Relaxed structures: Ge0.875Sn0.125/Ge on Ge0.875Sn0.125(001)

Each layer is strained to the substrate's lattice, and an alloy is one quasirandom cell.

A superlattice of the two layers (Ge91Sn5), relaxed in r2SCAN:
96
Lattice="8.1473 0 0 0 8.1473 0 0 0 34.0325" pbc="T T T"
Ge 8.131 4.101 0.716
Ge 8.143 8.114 0.736
Ge 4.092 4.071 0.751
Ge 4.083 8.144 0.769
Ge 2.021 4.098 2.091
Ge 2.023 8.119 2.142
Ge 6.129 4.085 2.166
Ge 6.129 8.128 2.169
Ge 1.95 2.061 3.443
Ge 6.201 2.033 3.54
Ge 2.047 6.08 3.561
Ge 6.104 6.105 3.609
Sn 4.028 2.05 4.978
Ge 0.051 2.054 4.969
Ge 0.024 6.089 4.97
Ge 4.052 6.082 5.026
Ge 0.103 8.136 6.33
Ge 0.024 4.082 6.417
Ge 3.951 8.068 6.448
Ge 4.056 4.134 6.534
Sn 6.137 0.054 7.827
Ge 6.148 4.04 7.841
Ge 2.004 4.104 7.92
Ge 1.99 8.111 7.909
Ge 1.952 2.035 9.275
Ge 6.205 2.134 9.348
Ge 2.011 6.107 9.392
Sn 6.112 6.035 9.479
Ge 0.026 2.061 10.81
Sn 4.058 2.056 10.818
Ge 0.104 6.098 10.909
Ge 3.952 6.093 10.924
Ge 0.022 0.006 12.242
Ge 0.047 4.076 12.28
Ge 4.05 8.084 12.346
Ge 4.025 4.138 12.386
Ge 6.143 4.108 13.68
Ge 2.002 8.144 13.722
Ge 6.143 8.116 13.674
Ge 2.001 4.08 13.771
Ge 6.193 2.037 15.029
Ge 1.95 2.026 15.106
Ge 6.137 6.114 15.14
Ge 2.01 6.123 15.166
Ge 8.126 2.033 16.544
Ge 4.079 6.118 16.546
Sn 4.091 2.034 16.559
Ge 8.14 6.118 16.58
Ge 8.135 0.005 17.973
Ge 8.139 4.072 17.963
Ge 4.08 4.169 18.033
Ge 4.083 8.056 18.043
Ge 2.021 4.092 19.389
Ge 6.126 4.096 19.404
Ge 2.02 8.131 19.393
Ge 6.125 8.127 19.414
Ge 2.041 2.039 20.776
Ge 6.108 2.04 20.784
Ge 2.011 6.111 20.81
Ge 6.137 6.11 20.826
Ge 0.003 2.038 22.182
Ge 4.073 2.038 22.186
Ge 0.004 6.11 22.233
Ge 4.071 6.11 22.187
Ge 0.003 0.011 23.601
Ge 4.074 0.001 23.587
Ge 0.004 4.063 23.603
Ge 4.074 4.074 23.588
Ge 2.042 0.004 24.993
Ge 6.11 0.004 24.991
Ge 2.042 4.069 24.993
Ge 6.11 4.07 24.992
Ge 2.042 2.037 26.392
Ge 6.11 2.037 26.393
Ge 2.04 6.11 26.387
Ge 6.113 6.11 26.389
Ge 0.004 2.037 27.787
Ge 4.075 2.037 27.786
Ge 0.004 6.109 27.788
Ge 4.075 6.109 27.788
Ge 0.006 0 29.186
Ge 4.073 0.003 29.181
Ge 0.004 4.071 29.19
Ge 4.075 4.068 29.185
Ge 2.043 0.002 30.587
Ge 6.109 0.003 30.572
Ge 2.043 4.068 30.59
Ge 6.109 4.067 30.582
Ge 2.039 2.033 31.998
Ge 6.113 2.029 31.982
Ge 2.049 6.11 31.98
Ge 6.101 6.114 31.96
Ge 8.138 6.113 33.338
Ge 4.084 2.03 33.392
Ge 8.142 2.03 33.393
Ge 4.086 6.112 33.388
